Relaxed structures from a DFT study of S on Si's site at the extrinsic stacking fault on (111) in SiC (F-43m)

They can include metastable forms and reference structures, such as a clean host or a free molecule. Learned potentials proposed many of the starting structures, and made any amorphous part.

A guest at one site (C120SSi119), relaxed in r2SCAN:
240
Lattice="9.2414 -5.3355 0 0 10.671 0 0 0 25.1666" pbc="T T T"
C 7.7 -2.669 1.878
C 3.08 -0.001 1.879
C 6.16 -0.001 1.879
C 9.24 -0.001 1.879
C 1.54 2.667 1.879
C 4.619 2.667 1.879
C 7.7 2.667 1.878
C 3.079 5.335 1.879
C 6.16 5.334 1.878
C 9.24 5.335 1.878
C 1.539 8.003 1.878
C 4.62 8.003 1.879
Si 9.24 -3.558 2.507
Si 4.62 -0.89 2.507
Si 7.7 -0.891 2.506
Si 3.079 1.778 2.508
Si 6.159 1.777 2.507
Si 9.24 1.778 2.506
Si 1.539 4.446 2.507
Si 4.619 4.445 2.507
Si 7.7 4.445 2.506
Si 3.078 7.114 2.506
Si 6.16 7.113 2.506
Si 1.539 9.781 2.507
C 9.239 -3.559 4.394
C 4.618 -0.892 4.395
C 7.698 -0.893 4.392
C 3.077 1.776 4.396
C 6.157 1.776 4.393
C 9.237 1.777 4.393
C 1.537 4.445 4.395
C 4.616 4.444 4.393
C 7.698 4.444 4.393
C 3.076 7.113 4.392
C 6.158 7.111 4.393
C 1.537 9.78 4.394
Si 6.158 -1.782 5.022
Si 9.238 -1.781 5.022
Si 1.536 0.887 5.024
Si 4.617 0.887 5.024
Si 7.697 0.885 5.02
Si 3.077 3.555 5.024
Si 6.157 3.554 5.021
Si 9.237 3.555 5.022
Si 1.536 6.224 5.022
Si 4.615 6.223 5.02
Si 7.698 6.222 5.022
Si 3.077 8.891 5.022
C 6.156 -1.784 6.91
C 9.237 -1.782 6.91
C 1.533 0.885 6.914
C 4.615 0.886 6.913
C 7.695 0.882 6.903
C 3.075 3.554 6.913
C 6.156 3.554 6.905
C 9.235 3.554 6.909
C 1.533 6.223 6.91
C 4.612 6.223 6.903
C 7.696 6.221 6.909
C 3.075 8.89 6.91
Si 7.697 -2.673 7.535
Si 3.075 -0.003 7.539
Si 6.156 -0.005 7.537
Si 9.234 -0.003 7.536
Si 1.535 2.664 7.539
Si 4.618 2.666 7.539
Si 7.695 2.66 7.534
Si 3.074 5.334 7.537
Si 6.151 5.333 7.534
Si 9.231 5.329 7.541
Si 1.534 8.002 7.535
Si 4.615 7.998 7.536
C 7.698 -2.675 9.428
C 3.07 -0.005 9.433
C 6.154 -0.009 9.423
C 9.235 -0.005 9.423
C 1.53 2.661 9.433
C 4.618 2.666 9.424
C 7.696 2.653 9.407
C 3.07 5.334 9.423
C 6.145 5.338 9.406
C 9.219 5.322 9.435
C 1.532 8.004 9.428
C 4.613 7.999 9.423
Si 9.231 -3.581 10.036
Si 1.515 9.784 10.036
Si 4.617 -0.896 10.058
Si 7.696 -0.896 10.052
Si 3.082 1.779 10.057
Si 6.16 1.773 10.06
Si 9.226 1.777 10.053
Si 1.533 4.446 10.058
Si 4.616 4.448 10.06
Si 7.658 4.421 10.09
Si 3.072 7.113 10.052
Si 6.152 7.101 10.053
C 7.709 -0.917 11.948
C 3.091 1.784 11.947
C 9.221 1.772 11.947
C 7.543 4.355 11.887
C 3.06 7.134 11.948
C 6.145 7.099 11.947
C 1.581 -0.877 11.961
C 4.627 -0.903 11.951
C 6.148 1.736 11.952
C 0.031 1.808 11.961
C 1.532 4.458 11.951
C 4.577 4.456 11.952
Si 7.672 2.686 12.548
Si 6.162 5.301 12.548
Si 7.666 -2.688 12.58
Si 3.124 0.023 12.594
Si 6.162 -0.02 12.573
Si 9.233 -0.005 12.574
Si 1.582 2.693 12.594
Si 4.631 2.673 12.566
Si 3.064 5.346 12.573
Si 1.505 7.983 12.58
Si 4.613 7.998 12.574
S 0.427 0.246 12.757
C 4.621 -2.669 14.461
C 7.705 -2.673 14.459
C 0.037 0.021 14.498
C 3.103 0.001 14.475
C 6.169 -0.007 14.462
C 1.552 2.686 14.475
C 4.626 2.67 14.461
C 7.697 2.664 14.452
C 0 5.336 14.461
C 3.079 5.345 14.462
C 6.155 5.333 14.452
C 1.538 8.009 14.459
Si 3.089 -1.776 15.097
Si 6.16 -1.779 15.095
Si 1.59 0.918 15.113
Si 4.639 0.893 15.099
Si 7.703 0.89 15.089
Si 9.229 3.531 15.079
Si 0.007 3.562 15.097
Si 3.093 3.571 15.099
Si 6.166 3.559 15.087
Si 1.54 6.224 15.095
Si 4.623 6.225 15.089
Si 7.673 6.227 15.079
C 7.716 -4.448 16.972
C 3.087 -1.775 16.988
C 6.168 -1.778 16.987
C 1.561 0.901 17
C 4.632 0.893 16.991
C 7.708 0.894 16.985
C 0.007 3.56 16.988
C 3.09 3.565 16.991
C 6.167 3.56 16.984
C 1.545 6.23 16.987
C 4.628 6.229 16.985
C 0.006 8.905 16.972
Si 4.627 -2.666 17.613
Si 7.709 -2.665 17.609
Si 0.015 0.008 17.61
Si 3.094 0.004 17.62
Si 6.171 0.003 17.614
Si 1.551 2.677 17.62
Si 4.629 2.672 17.615
Si 7.705 2.673 17.607
Si 0.005 5.34 17.613
Si 3.088 5.342 17.614
Si 6.168 5.336 17.607
Si 1.547 8.009 17.609
C 4.626 -2.665 19.5
C 7.707 -2.668 19.496
C 0.007 0.004 19.496
C 3.089 0.002 19.504
C 6.168 0.002 19.5
C 1.547 2.674 19.504
C 4.627 2.671 19.501
C 7.708 2.672 19.495
C 0.006 5.338 19.5
C 3.086 5.34 19.5
C 6.168 5.339 19.495
C 1.543 8.008 19.496
Si 6.166 -3.555 20.127
Si 1.546 -0.886 20.128
Si 4.628 -0.887 20.13
Si 7.707 -0.888 20.127
Si 0.006 1.782 20.128
Si 3.087 1.782 20.13
Si 6.167 1.781 20.127
Si 7.707 4.45 20.125
Si 1.546 4.451 20.13
Si 4.627 4.45 20.127
Si 0.005 7.117 20.127
Si 3.085 7.118 20.127
C 6.165 -3.555 22.014
C 1.544 -0.887 22.015
C 4.625 -0.888 22.016
C 7.705 -0.889 22.014
C 0.004 1.78 22.015
C 3.085 1.781 22.016
C 6.165 1.78 22.014
C 1.544 4.449 22.016
C 4.625 4.449 22.014
C 7.705 4.448 22.013
C 0.003 7.116 22.014
C 3.083 7.117 22.014
Si 7.704 -4.445 22.642
Si 3.084 -1.776 22.643
Si 6.165 -1.778 22.643
Si 1.544 0.891 22.643
Si 4.625 0.891 22.643
Si 7.705 0.89 22.642
Si 0.004 3.558 22.643
Si 3.084 3.559 22.643
Si 6.165 3.559 22.642
Si 1.543 6.227 22.643
Si 4.624 6.227 22.642
Si 0.003 8.894 22.642
C 7.702 -4.446 24.529
C 3.082 -1.778 24.53
C 6.163 -1.778 24.53
C 1.542 0.89 24.53
C 4.622 0.89 24.53
C 7.703 0.889 24.53
C 0.002 3.557 24.53
C 3.082 3.558 24.53
C 6.162 3.558 24.529
C 1.541 6.226 24.53
C 4.622 6.226 24.53
C 0.001 8.893 24.529
Si 4.622 -2.667 25.158
Si 7.702 -2.668 25.158
Si 0.001 0 25.158
Si 3.082 0.001 25.159
Si 6.162 0 25.158
Si 1.542 2.668 25.159
Si 4.622 2.668 25.158
Si 7.702 2.668 25.158
Si 0.001 5.336 25.158
Si 3.081 5.336 25.158
Si 6.162 5.336 25.158
Si 1.541 8.004 25.158

A guest at one site (C120SSi119), relaxed in r2SCAN:
240
Lattice="9.2414 -5.3355 0 0 10.671 0 0 0 25.1666" pbc="T T T"
C 4.62 -2.667 1.879
C 7.701 -2.668 1.879
C 0 0 1.878
C 3.081 0.001 1.879
C 6.161 0 1.88
C 1.541 2.668 1.879
C 4.622 2.668 1.879
C 7.702 2.668 1.879
C 0 5.334 1.879
C 3.081 5.336 1.88
C 6.161 5.336 1.879
C 1.54 8.003 1.879
Si 6.16 -3.556 2.5
Si 1.541 -0.889 2.499
Si 4.621 -0.889 2.501
Si 7.701 -0.89 2.501
Si 0 1.779 2.499
Si 3.082 1.779 2.5
Si 6.162 1.779 2.501
Si 1.541 4.446 2.501
Si 4.622 4.447 2.501
Si 7.701 4.446 2.499
Si 0 7.113 2.5
Si 3.08 7.114 2.501
C 6.159 -3.555 4.387
C 1.541 -0.889 4.386
C 4.62 -0.888 4.389
C 7.701 -0.891 4.389
C 0 1.779 4.386
C 3.084 1.78 4.388
C 6.163 1.779 4.389
C 1.541 4.445 4.389
C 4.622 4.448 4.389
C 7.701 4.446 4.386
C 0 7.111 4.387
C 3.079 7.114 4.389
Si 7.7 -4.445 5.004
Si 3.081 -1.778 5.011
Si 6.159 -1.777 5.011
Si 1.543 0.891 5.004
Si 4.623 0.891 5.011
Si 7.702 0.887 5.011
Si 0 3.557 5.011
Si 3.083 3.558 5.011
Si 6.162 3.557 5.011
Si 1.541 6.222 5.011
Si 4.619 6.226 5.011
Si 0 8.89 5.004
C 7.698 -4.444 6.889
C 3.08 -1.778 6.9
C 6.157 -1.776 6.9
C 1.544 0.892 6.889
C 4.625 0.892 6.9
C 7.702 0.884 6.9
C 0 3.556 6.9
C 3.085 3.56 6.9
C 6.162 3.558 6.9
C 1.54 6.22 6.9
C 4.617 6.228 6.9
C 0 8.888 6.889
Si 4.619 -2.666 7.527
Si 7.695 -2.666 7.513
Si 0 0 7.488
Si 3.085 0.005 7.513
Si 6.161 0 7.529
Si 1.547 2.669 7.513
Si 4.623 2.669 7.527
Si 7.704 2.662 7.513
Si 0.001 5.333 7.527
Si 3.081 5.336 7.529
Si 6.157 5.34 7.513
Si 1.539 7.997 7.513
C 4.618 -2.666 9.42
C 7.693 -2.666 9.4
C 0 0 9.369
C 3.086 0.007 9.4
C 6.161 0 9.423
C 1.549 2.669 9.4
C 4.624 2.67 9.42
C 7.704 2.66 9.4
C 0 5.332 9.42
C 3.081 5.336 9.423
C 6.156 5.342 9.4
C 1.538 7.996 9.4
Si 6.159 -3.555 10.044
Si 1.545 -0.891 9.974
Si 4.617 -0.887 10.05
Si 7.702 -0.894 10.049
Si 0.001 1.783 9.974
Si 3.083 1.78 10.044
Si 6.165 1.782 10.05
Si 1.54 4.442 10.049
Si 4.626 4.448 10.05
Si 7.698 4.444 9.974
Si 0 7.111 10.044
Si 3.077 7.117 10.05
C 6.156 -3.554 11.943
C 1.502 -0.867 11.867
C 4.599 -0.883 11.947
C 7.707 -0.911 11.947
C 0.001 1.735 11.866
C 3.087 1.782 11.943
C 6.178 1.795 11.947
C 1.535 4.424 11.947
C 4.643 4.453 11.947
C 7.741 4.469 11.867
C 0.001 7.108 11.943
C 3.064 7.13 11.947
S 0.001 0.001 12.402
Si 4.611 -2.662 12.587
Si 7.686 -2.685 12.598
Si 3.074 0.023 12.598
Si 6.162 0 12.584
Si 1.557 2.65 12.597
Si 4.631 2.674 12.587
Si 7.725 2.663 12.598
Si 0.001 5.324 12.587
Si 3.081 5.336 12.584
Si 6.169 5.359 12.598
Si 1.517 7.999 12.598
C 4.619 -2.667 14.468
C 7.707 -2.681 14.472
C 3.067 0.002 14.472
C 6.161 0 14.463
C 1.535 2.655 14.472
C 4.623 2.669 14.468
C 7.71 2.679 14.472
C 0 5.333 14.468
C 3.081 5.336 14.463
C 6.175 5.338 14.472
C 1.532 8.014 14.472
C 0 0 14.926
Si 3.075 -1.775 15.114
Si 6.164 -1.78 15.107
Si 4.618 0.888 15.107
Si 7.702 0.893 15.107
Si 0 3.55 15.114
Si 3.078 3.555 15.107
Si 6.167 3.56 15.114
Si 1.54 6.228 15.107
Si 4.624 6.223 15.107
Si 7.711 -4.452 15.183
Si 1.531 0.884 15.183
Si 0 8.903 15.183
C 3.075 -1.775 17.004
C 6.156 -1.773 16.995
C 4.629 0.891 16.995
C 7.699 0.882 16.995
C 0 3.55 17.004
C 3.086 3.563 16.995
C 6.167 3.561 17.004
C 1.543 6.217 16.995
C 4.613 6.226 16.995
C 7.65 -4.416 17.063
C 1.592 0.919 17.063
C 0 8.833 17.063
Si 4.618 -2.666 17.624
Si 0 0 17.557
Si 6.161 0 17.623
Si 4.624 2.67 17.624
Si 0 5.332 17.624
Si 3.081 5.335 17.623
Si 7.689 -2.66 17.65
Si 3.094 0.007 17.65
Si 1.553 2.675 17.65
Si 7.702 2.653 17.65
Si 6.149 5.343 17.65
Si 1.541 7.988 17.65
C 4.624 -2.669 19.511
C 7.702 -2.657 19.528
C 0 0 19.493
C 3.09 -0.005 19.528
C 6.161 0 19.512
C 1.54 2.678 19.528
C 4.618 2.666 19.511
C 7.692 2.663 19.528
C 0 5.339 19.511
C 3.081 5.336 19.512
C 6.152 5.33 19.528
C 1.55 7.998 19.528
Si 6.163 -3.558 20.141
Si 1.535 -0.886 20.133
Si 4.624 -0.893 20.144
Si 7.703 -0.885 20.144
Si 0 1.772 20.133
Si 3.079 1.778 20.141
Si 6.157 1.777 20.144
Si 4.618 4.443 20.144
Si 7.707 4.449 20.133
Si 1.539 4.451 20.144
Si 0 7.116 20.141
Si 3.085 7.113 20.144
C 6.161 -3.557 22.028
C 1.54 -0.889 22.024
C 4.624 -0.891 22.029
C 7.702 -0.886 22.029
C 0 1.778 22.024
C 3.081 1.778 22.028
C 6.158 1.777 22.029
C 4.618 4.444 22.029
C 7.702 4.447 22.024
C 1.54 4.45 22.029
C 0 7.114 22.028
C 3.084 7.112 22.029
Si 7.703 -4.447 22.647
Si 3.081 -1.778 22.647
Si 1.539 0.888 22.647
Si 0 3.557 22.647
Si 6.162 3.557 22.647
Si 0 8.894 22.647
Si 6.163 -1.779 22.651
Si 4.62 0.888 22.651
Si 7.701 0.891 22.651
Si 3.079 3.557 22.651
Si 1.541 6.226 22.651
Si 4.622 6.224 22.651
C 7.702 -4.446 24.535
C 3.081 -1.778 24.535
C 6.162 -1.779 24.538
C 1.541 0.889 24.535
C 4.621 0.889 24.538
C 7.701 0.89 24.538
C 0 3.557 24.535
C 3.08 3.557 24.538
C 6.161 3.557 24.535
C 1.541 6.225 24.538
C 4.622 6.224 24.538
C 0 8.893 24.535
Si 4.621 -2.668 25.158
Si 7.702 -2.668 25.158
Si 0 0 25.157
Si 3.08 0 25.158
Si 6.161 0 25.159
Si 1.54 2.667 25.158
Si 4.622 2.668 25.158
Si 7.702 2.668 25.158
Si 0 5.335 25.158
Si 3.081 5.336 25.159
Si 6.162 5.335 25.158
Si 1.54 8.004 25.158

A guest at one site (C120SSi119), relaxed in r2SCAN:
240
Lattice="9.2414 -5.3355 0 0 10.671 0 0 0 25.1666" pbc="T T T"
C 7.702 -2.671 1.879
C 3.082 -0.001 1.881
C 6.162 -0.002 1.88
C 1.541 2.667 1.881
C 4.621 2.666 1.879
C 7.701 2.666 1.879
C 0.001 5.334 1.88
C 3.08 5.335 1.88
C 6.161 5.334 1.879
C 1.54 8.003 1.879
C 4.621 8.002 1.88
C 0.001 10.67 1.88
Si 4.621 -0.891 2.51
Si 7.701 -0.893 2.507
Si 0.001 1.776 2.509
Si 3.08 1.777 2.511
Si 6.16 1.776 2.508
Si 1.54 4.445 2.51
Si 4.62 4.444 2.508
Si 7.701 4.444 2.508
Si -0.001 7.113 2.508
Si 3.079 7.114 2.507
Si 6.161 7.112 2.508
Si 1.54 9.781 2.509
C 9.239 -3.561 4.396
C 4.619 -0.893 4.398
C 7.699 -0.897 4.392
C 3.077 1.775 4.399
C 6.157 1.773 4.393
C 9.237 1.775 4.394
C 1.537 4.444 4.398
C 4.616 4.442 4.393
C 7.698 4.442 4.394
C 3.074 7.113 4.392
C 6.158 7.109 4.394
C 1.537 9.779 4.396
Si 6.159 -1.785 5.025
Si 9.238 -1.783 5.025
Si 1.536 0.885 5.028
Si 4.617 0.885 5.027
Si 7.696 0.881 5.018
Si 3.077 3.553 5.027
Si 6.156 3.552 5.021
Si 9.238 3.555 5.023
Si 1.535 6.224 5.025
Si 4.612 6.222 5.018
Si 7.699 6.22 5.023
Si 3.076 8.89 5.025
C 6.157 -1.789 6.915
C 9.237 -1.786 6.914
C 1.531 0.882 6.918
C 4.614 0.883 6.916
C 7.692 0.874 6.898
C 3.074 3.552 6.916
C 6.154 3.551 6.904
C 9.234 3.552 6.91
C 1.531 6.224 6.915
C 4.605 6.222 6.898
C 7.695 6.219 6.91
C 3.074 8.89 6.914
Si 7.699 -2.678 7.542
Si 3.073 -0.004 7.544
Si 6.155 -0.01 7.539
Si 9.232 -0.005 7.537
Si 7.694 2.65 7.524
Si 1.534 2.661 7.544
Si 4.618 2.664 7.542
Si 3.071 5.333 7.539
Si 6.143 5.336 7.525
Si 9.228 5.326 7.546
Si 1.531 8.004 7.542
Si 4.613 7.995 7.537
C 7.703 -2.68 9.439
C 3.068 -0.005 9.439
C 6.152 -0.014 9.425
C 9.232 -0.008 9.425
C 7.696 2.633 9.387
C 1.531 2.657 9.439
C 4.618 2.664 9.43
C 3.065 5.332 9.425
C 6.13 5.345 9.387
C 9.209 5.315 9.447
C 1.532 8.008 9.439
C 4.611 7.996 9.425
Si 9.236 -3.587 10.05
Si 9.225 1.776 10.049
Si 6.152 7.098 10.049
Si 1.513 9.79 10.05
Si 4.615 -0.901 10.058
Si 7.695 -0.899 10.055
Si 3.082 1.778 10.06
Si 6.16 1.771 10.064
Si 1.529 4.444 10.058
Si 4.615 4.446 10.064
Si 7.616 4.396 10.055
Si 3.07 7.111 10.055
C 7.356 4.245 11.798
C 9.22 1.777 11.945
C 6.151 7.094 11.945
C 4.62 -0.917 11.953
C 7.706 -0.923 11.951
C 1.58 -0.838 11.995
C 6.13 1.698 11.956
C 0.066 1.785 11.995
C 3.09 1.782 11.956
C 1.517 4.457 11.953
C 4.537 4.457 11.956
C 3.055 7.133 11.951
Si 7.642 2.649 12.537
Si 6.117 5.291 12.537
Si 7.679 -2.693 12.584
Si 3.138 0.023 12.597
Si 6.154 -0.043 12.578
Si 9.227 -0.002 12.574
Si 1.59 2.703 12.597
Si 4.631 2.672 12.566
Si 3.041 5.349 12.578
Si 1.509 7.994 12.584
Si 4.613 7.989 12.574
S 0.19 0.108 12.666
C 7.707 2.674 14.446
C 6.171 5.335 14.446
C 4.629 -2.667 14.463
C 7.713 -2.668 14.462
C 0.085 0.047 14.472
C 3.113 0.01 14.476
C 6.176 -0.007 14.467
C 1.566 2.688 14.476
C 4.635 2.674 14.462
C 0.007 5.34 14.463
C 3.084 5.35 14.467
C 1.548 8.011 14.462
Si 7.694 -4.438 15.076
Si 3.097 -1.773 15.097
Si 6.168 -1.777 15.099
Si 1.61 0.928 15.127
Si 4.651 0.899 15.102
Si 7.711 0.896 15.09
Si 0.015 3.566 15.098
Si 3.105 3.576 15.102
Si 6.175 3.564 15.086
Si 1.546 6.228 15.099
Si 4.633 6.228 15.09
Si 0.005 8.879 15.076
C 7.725 -4.447 16.969
C 3.094 -1.771 16.989
C 6.175 -1.776 16.99
C 1.568 0.904 17.005
C 4.64 0.896 16.993
C 7.715 0.897 16.985
C 0.014 3.563 16.989
C 3.098 3.568 16.993
C 6.174 3.563 16.983
C 1.551 6.233 16.99
C 4.636 6.231 16.985
C 0.013 8.911 16.969
Si 4.635 -2.664 17.615
Si 7.717 -2.664 17.61
Si 0.021 0.01 17.611
Si 3.103 0.006 17.623
Si 6.178 0.005 17.616
Si 1.558 2.682 17.623
Si 4.637 2.675 17.617
Si 7.712 2.677 17.607
Si 0.011 5.343 17.615
Si 3.095 5.345 17.616
Si 6.175 5.338 17.607
Si 1.553 8.013 17.61
C 4.632 -2.663 19.501
C 7.713 -2.667 19.497
C 0.013 0.006 19.497
C 3.095 0.004 19.506
C 6.174 0.004 19.502
C 1.553 2.676 19.506
C 4.633 2.673 19.502
C 7.714 2.674 19.495
C 0.011 5.34 19.501
C 3.092 5.343 19.502
C 6.174 5.341 19.495
C 1.549 8.01 19.497
Si 6.172 -3.553 20.128
Si 1.552 -0.884 20.13
Si 4.634 -0.886 20.132
Si 7.713 -0.887 20.129
Si 0.012 1.783 20.13
Si 3.093 1.784 20.132
Si 6.173 1.783 20.128
Si 1.551 4.453 20.132
Si 4.632 4.452 20.128
Si 7.713 4.451 20.127
Si 0.01 7.119 20.128
Si 3.09 7.12 20.129
C 6.169 -3.555 22.015
C 1.548 -0.886 22.016
C 4.63 -0.887 22.018
C 7.71 -0.888 22.015
C 0.008 1.781 22.016
C 3.089 1.782 22.018
C 6.17 1.781 22.015
C 7.709 4.449 22.013
C 1.548 4.45 22.018
C 4.629 4.45 22.015
C 0.008 7.117 22.015
C 3.087 7.118 22.015
Si 7.708 -4.444 22.644
Si 3.088 -1.775 22.645
Si 6.169 -1.777 22.645
Si 1.548 0.892 22.645
Si 4.629 0.892 22.645
Si 7.709 0.891 22.644
Si 0.008 3.559 22.645
Si 3.088 3.56 22.645
Si 6.169 3.56 22.644
Si 1.547 6.228 22.645
Si 4.628 6.228 22.644
Si 0.007 8.895 22.644
C 7.705 -4.446 24.53
C 3.085 -1.777 24.532
C 6.166 -1.779 24.531
C 1.545 0.89 24.532
C 4.625 0.89 24.531
C 7.706 0.889 24.531
C 0.005 3.557 24.532
C 3.085 3.558 24.531
C 6.165 3.558 24.53
C 1.544 6.226 24.531
C 4.625 6.226 24.531
C 0.004 8.893 24.53
Si 4.624 -2.667 25.16
Si 7.705 -2.668 25.16
Si 0.004 0 25.16
Si 3.085 0.001 25.161
Si 6.165 0 25.16
Si 1.544 2.668 25.161
Si 4.624 2.668 25.16
Si 7.705 2.668 25.159
Si 0.004 5.336 25.16
Si 3.084 5.336 25.16
Si 6.164 5.336 25.159
Si 1.543 8.004 25.16

A guest at one site (C120SSi119), relaxed in r2SCAN:
240
Lattice="9.2414 -5.3355 0 0 10.671 0 0 0 25.1666" pbc="T T T"
C 4.621 -2.668 1.878
C 7.702 -2.667 1.877
C 0 0 1.878
C 3.079 0 1.877
C 6.16 0 1.878
C 1.541 2.668 1.877
C 4.621 2.668 1.878
C 7.702 2.667 1.879
C 0 5.336 1.877
C 3.082 5.336 1.878
C 6.163 5.336 1.877
C 1.541 8.003 1.879
Si 6.162 -3.556 2.506
Si 1.54 -0.889 2.507
Si 4.619 -0.888 2.505
Si 7.701 -0.888 2.506
Si 0 1.779 2.506
Si 3.08 1.779 2.506
Si 6.161 1.779 2.508
Si 1.541 4.448 2.506
Si 4.623 4.448 2.505
Si 7.702 4.447 2.507
Si 0 7.115 2.509
Si 3.081 7.114 2.508
C 6.163 -3.552 4.392
C 1.54 -0.886 4.394
C 4.617 -0.884 4.39
C 7.701 -0.883 4.391
C 0 1.783 4.392
C 3.08 1.784 4.392
C 6.16 1.782 4.396
C 7.702 4.45 4.394
C 1.541 4.452 4.391
C 4.625 4.452 4.39
C 0 7.119 4.397
C 3.082 7.118 4.396
Si 7.703 -4.442 5.021
Si 3.08 -1.774 5.023
Si 6.158 -1.77 5.016
Si 1.539 0.894 5.021
Si 4.618 0.894 5.023
Si 7.701 0.894 5.025
Si 0 3.563 5.019
Si 3.084 3.566 5.016
Si 6.163 3.562 5.023
Si 1.541 6.23 5.025
Si 4.625 6.23 5.023
Si 0.001 8.898 5.026
C 7.702 -4.438 6.908
C 3.079 -1.772 6.912
C 6.154 -1.764 6.896
C 1.54 0.898 6.908
C 4.616 0.898 6.913
C 7.701 0.898 6.914
C 0.001 3.565 6.902
C 3.088 3.572 6.896
C 6.164 3.564 6.912
C 1.541 6.233 6.914
C 4.627 6.233 6.913
C 0 8.904 6.916
Si 4.623 -2.657 7.535
Si 7.691 -2.653 7.522
Si 0 0.016 7.544
Si 3.075 0.007 7.539
Si 6.158 0.01 7.537
Si 1.551 2.683 7.522
Si 4.619 2.678 7.535
Si 7.703 2.676 7.542
Si 0.001 5.339 7.54
Si 3.085 5.345 7.537
Si 6.168 5.343 7.54
Si 1.539 8.012 7.541
C 4.621 -2.656 9.423
C 7.676 -2.646 9.385
C 0 0.038 9.445
C 3.071 0.004 9.437
C 6.156 0.015 9.423
C 1.566 2.689 9.385
C 4.622 2.679 9.423
C 7.705 2.681 9.437
C 0 5.339 9.427
C 6.171 5.34 9.437
C 3.087 5.35 9.423
C 1.538 8.017 9.437
Si 6.169 -3.542 10.047
Si 1.519 -0.87 10.047
Si 3.073 1.794 10.047
Si 7.723 4.466 10.047
Si 4.617 -0.879 10.053
Si 7.698 -0.884 10.062
Si 6.156 1.79 10.056
Si 0.001 1.877 10.053
Si 1.545 4.451 10.062
Si 4.625 4.457 10.053
Si 0 7.113 10.058
Si 3.087 7.125 10.056
C 0 2.176 11.797
C 6.172 -3.539 11.943
C 4.591 -0.877 11.949
C 3.07 1.797 11.943
C 4.652 4.459 11.949
C 7.649 -0.822 11.954
C 6.14 1.794 11.95
C 7.728 4.387 11.992
C 1.594 4.513 11.954
C 0 7.104 11.954
C 3.103 7.129 11.95
C 1.515 9.722 11.992
Si 7.716 -2.608 12.535
Si 1.527 2.728 12.535
Si 4.628 -2.655 12.572
Si 3.072 0.032 12.582
Si 6.129 0.027 12.576
Si 7.695 2.607 12.595
Si 4.615 2.681 12.572
Si 0 5.325 12.564
Si 3.113 5.363 12.576
Si 6.171 5.367 12.582
Si 1.548 7.942 12.595
S 0.001 10.453 12.663
C 7.705 -2.676 14.444
C 1.537 2.659 14.444
C 3.077 -0.01 14.46
C 6.15 -0.01 14.465
C 7.695 2.635 14.474
C 4.619 2.66 14.461
C 0.001 5.319 14.46
C 3.093 5.326 14.465
C 6.166 5.325 14.46
C 1.547 7.97 14.474
C 4.623 7.995 14.461
C 0.001 10.574 14.469
Si 6.164 -1.791 15.088
Si 1.554 0.891 15.074
Si 4.62 0.882 15.097
Si 7.696 0.858 15.1
Si 0.001 3.541 15.084
Si 3.079 3.545 15.088
Si 6.16 3.54 15.095
Si 1.546 6.194 15.1
Si 4.622 6.217 15.097
Si 7.689 6.227 15.074
Si 0.001 8.813 15.125
Si 3.083 8.875 15.095
C 6.163 -1.795 16.983
C 1.53 0.869 16.967
C 4.618 0.876 16.988
C 7.7 0.869 16.991
C 0.001 3.543 16.981
C 3.08 3.541 16.983
C 6.162 3.541 16.987
C 1.543 6.204 16.991
C 4.625 6.211 16.988
C 7.712 6.204 16.967
C 0.001 8.861 17.002
C 3.08 8.877 16.987
Si 7.705 -2.682 17.605
Si 3.078 -0.016 17.608
Si 6.159 -0.018 17.614
Si 7.697 2.645 17.621
Si 1.537 2.654 17.605
Si 4.619 2.654 17.613
Si 0.001 5.318 17.615
Si 3.084 5.318 17.614
Si 6.165 5.32 17.608
Si 1.545 7.98 17.621
Si 4.624 7.989 17.613
Si 0.001 10.648 17.609
C 7.702 -2.683 19.493
C 3.078 -0.011 19.495
C 6.16 -0.013 19.499
C 1.54 2.653 19.493
C 4.621 2.656 19.499
C 7.7 2.653 19.504
C 0.001 5.322 19.5
C 3.083 5.322 19.499
C 6.165 5.324 19.495
C 1.543 7.988 19.504
C 4.621 7.991 19.499
C 0.001 10.657 19.495
Si 4.619 -0.901 20.127
Si 7.701 -0.903 20.126
Si 0.001 1.766 20.124
Si 3.08 1.767 20.126
Si 6.16 1.765 20.13
Si 1.541 4.433 20.126
Si 4.623 4.435 20.127
Si 7.702 4.433 20.128
Si 0.001 7.1 20.13
Si 3.083 7.101 20.13
Si 6.162 7.103 20.126
Si 1.541 9.769 20.128
C 4.62 -0.897 22.013
C 7.701 -0.899 22.013
C 0 1.77 22.011
C 3.081 1.77 22.013
C 6.161 1.769 22.016
C 1.541 4.437 22.013
C 4.623 4.438 22.013
C 7.702 4.438 22.014
C 0.001 7.105 22.016
C 3.082 7.105 22.016
C 6.162 7.106 22.013
C 1.54 9.773 22.014
Si 6.161 -1.786 22.642
Si 1.54 0.882 22.642
Si 4.62 0.881 22.643
Si 7.701 0.881 22.643
Si 0.001 3.549 22.642
Si 3.082 3.549 22.642
Si 6.162 3.549 22.643
Si 1.541 6.216 22.643
Si 4.622 6.217 22.643
Si 7.702 6.217 22.642
Si 0.001 8.884 22.643
Si 3.08 8.884 22.643
C 6.161 -1.783 24.529
C 1.54 0.885 24.528
C 4.62 0.885 24.529
C 7.701 0.884 24.529
C 0.001 3.553 24.528
C 3.082 3.553 24.529
C 6.162 3.553 24.529
C 1.541 6.22 24.529
C 4.622 6.22 24.529
C 7.702 6.221 24.528
C 0.001 8.888 24.53
C 3.08 8.888 24.529
Si 7.702 -2.671 25.157
Si 3.08 -0.003 25.158
Si 6.161 -0.004 25.158
Si 1.541 2.664 25.157
Si 4.621 2.664 25.158
Si 7.702 2.664 25.159
Si 0.001 5.332 25.158
Si 3.082 5.332 25.158
Si 6.162 5.332 25.158
Si 1.541 7.999 25.159
Si 4.621 8 25.158
Si 0.001 10.667 25.158
